Relaxed structures from a DFT study of gaseous GaCl(NH2)2; name: diamidochlorogallium

They can include metastable forms and fragments. An ion may have rearranged or come apart. Learned potentials proposed many of the starting structures.

The neutral form of GaCl(NH2)2 (1 Cl, 1 Ga, 4 H and 2 N atoms, singlet), relaxed in ωB97X-D3(BJ):
8
pbc="F F F"
Ga -0.37 0.216 0.181
Cl -2.014 1.22 1.117
N 0.777 1.232 -0.774
H 1.65 0.895 -1.142
H 0.735 2.236 -0.74
N -0.312 -1.582 0.341
H -0.941 -2.073 0.952
H 0.475 -2.144 0.066

The cation of GaCl(NH2)2 (1 Cl, 1 Ga, 4 H and 2 N atoms, charge +1, doublet), relaxed in ωB97X-D3(BJ):
8
pbc="F F F"
Ga -0.58 0.091 0.455
Cl -2.035 1.328 1.255
N 0.514 1.214 -0.807
H 1.322 0.912 -1.356
H 0.302 2.202 -0.978
N 0.034 -1.564 0.469
H -0.372 -2.292 1.038
H 0.816 -1.89 -0.077

The anion of GaCl(NH2)2 (1 Cl, 1 Ga, 4 H and 2 N atoms, charge -1, doublet), relaxed in ωB97X-D3(BJ):
8
pbc="F F F"
Ga 0.047 -0.709 -0.307
Cl -2.075 -0.691 -1.273
N -0.338 -0.251 1.518
H 0.436 -0.461 2.14
H -1.141 -0.766 1.862
N 1.144 0.689 -1.037
H 1.233 0.605 -2.044
H 0.694 1.584 -0.861
